Relaxed structures from a DFT study of the reaction H* + H* → H2(g) (recombinative desorption) at two neighbouring top atoms (Si-H and Si-H) on H-covered 4H-SiC(0001)

They can include metastable forms and reference structures, such as a clean host or a free molecule. Learned potentials proposed many of the starting structures, and made any amorphous part.

A slab (C48H22Si48, net moment 2 μB), relaxed in r2SCAN+rVV10 with the first 36 atoms held:
118
Lattice="10.6518 0 0 -5.3259 9.2247 0 0 0 25" pbc="T T F"
H 1.775 0 6
H 7.101 0 6
H -0.888 1.538 6
H 4.438 1.538 6
H 1.775 3.075 6
H 7.101 3.075 6
H -0.888 4.612 6
H 4.438 4.612 6
H -3.551 6.15 6
H 1.775 6.15 6
H -0.888 7.687 6
H 4.438 7.687 6
C 1.775 0 7.08
C 7.101 0 7.08
C -0.888 1.538 7.08
C 4.438 1.538 7.08
C 1.775 3.075 7.08
C 7.101 3.075 7.08
C -0.888 4.612 7.08
C 4.438 4.612 7.08
C -3.551 6.15 7.08
C 1.775 6.15 7.08
C -0.888 7.687 7.08
C 4.438 7.687 7.08
Si 3.551 0 7.707
Si 8.877 0 7.707
Si 0.888 1.538 7.707
Si 6.213 1.538 7.707
Si -1.775 3.075 7.707
Si 3.551 3.075 7.707
Si 0.888 4.612 7.707
Si 6.213 4.612 7.707
Si -1.775 6.15 7.707
Si 3.551 6.15 7.707
Si -4.438 7.687 7.707
Si 0.888 7.687 7.707
C 3.551 0 9.589
C 8.876 0 9.589
C 0.888 1.537 9.589
C 6.214 1.538 9.588
C -1.776 3.075 9.589
C 3.551 3.075 9.589
C 0.888 4.613 9.589
C 6.214 4.612 9.588
C -1.776 6.15 9.589
C 3.55 6.15 9.589
C -4.438 7.687 9.589
C 0.888 7.687 9.588
Si -0.001 -0.001 10.222
Si 5.327 0 10.222
Si 2.663 1.537 10.223
Si 7.989 1.537 10.223
Si -0.001 3.076 10.222
Si 5.327 3.075 10.222
Si -2.663 4.612 10.223
Si 2.663 4.612 10.223
Si 5.325 6.149 10.222
Si 0 6.15 10.222
Si -2.663 7.687 10.223
Si 2.663 7.687 10.223
C 5.327 0 12.111
C 2.663 1.537 12.115
C 7.989 1.537 12.113
C -0.001 3.076 12.112
C 5.327 3.075 12.111
C -2.663 4.613 12.113
C 2.663 4.612 12.114
C 5.325 6.148 12.111
C -0.001 6.151 12.112
C -2.663 7.688 12.114
C 2.663 7.687 12.113
C 5.325 9.223 12.112
Si 3.551 0 12.74
Si 8.876 0 12.742
Si 0.887 1.537 12.735
Si 6.214 1.537 12.741
Si -1.776 3.075 12.742
Si 3.551 3.075 12.74
Si 0.887 4.612 12.739
Si 6.213 4.612 12.741
Si -1.775 6.15 12.742
Si 3.551 6.15 12.742
Si -4.438 7.687 12.739
Si 0.887 7.687 12.741
C 3.559 0.001 14.627
C 8.876 -0.001 14.627
C 0.878 1.537 14.625
C 6.215 1.538 14.625
C -1.775 3.075 14.627
C 3.559 3.074 14.628
C 0.883 4.62 14.627
C 6.214 4.612 14.625
C 3.55 6.149 14.627
C -1.776 6.151 14.627
C 0.888 7.688 14.625
C 6.209 7.68 14.626
Si 7.101 0 15.244
Si 1.776 3.076 15.224
Si 7.101 3.075 15.244
Si -0.891 4.613 15.249
Si 4.441 4.615 15.249
Si 7.101 6.147 15.248
Si 1.776 6.153 15.247
Si -0.886 7.685 15.249
Si 4.436 7.687 15.249
Si -3.55 9.223 15.225
Si 4.443 1.537 15.252
Si 9.758 1.537 15.251
H 7.099 0 16.735
H 4.446 1.537 16.742
H 9.758 1.538 16.741
H 7.1 3.075 16.735
H -0.891 4.613 16.739
H 4.443 4.615 16.739
H 7.1 6.146 16.738
H 1.775 6.154 16.738
H -0.883 7.685 16.739
H 4.436 7.686 16.739
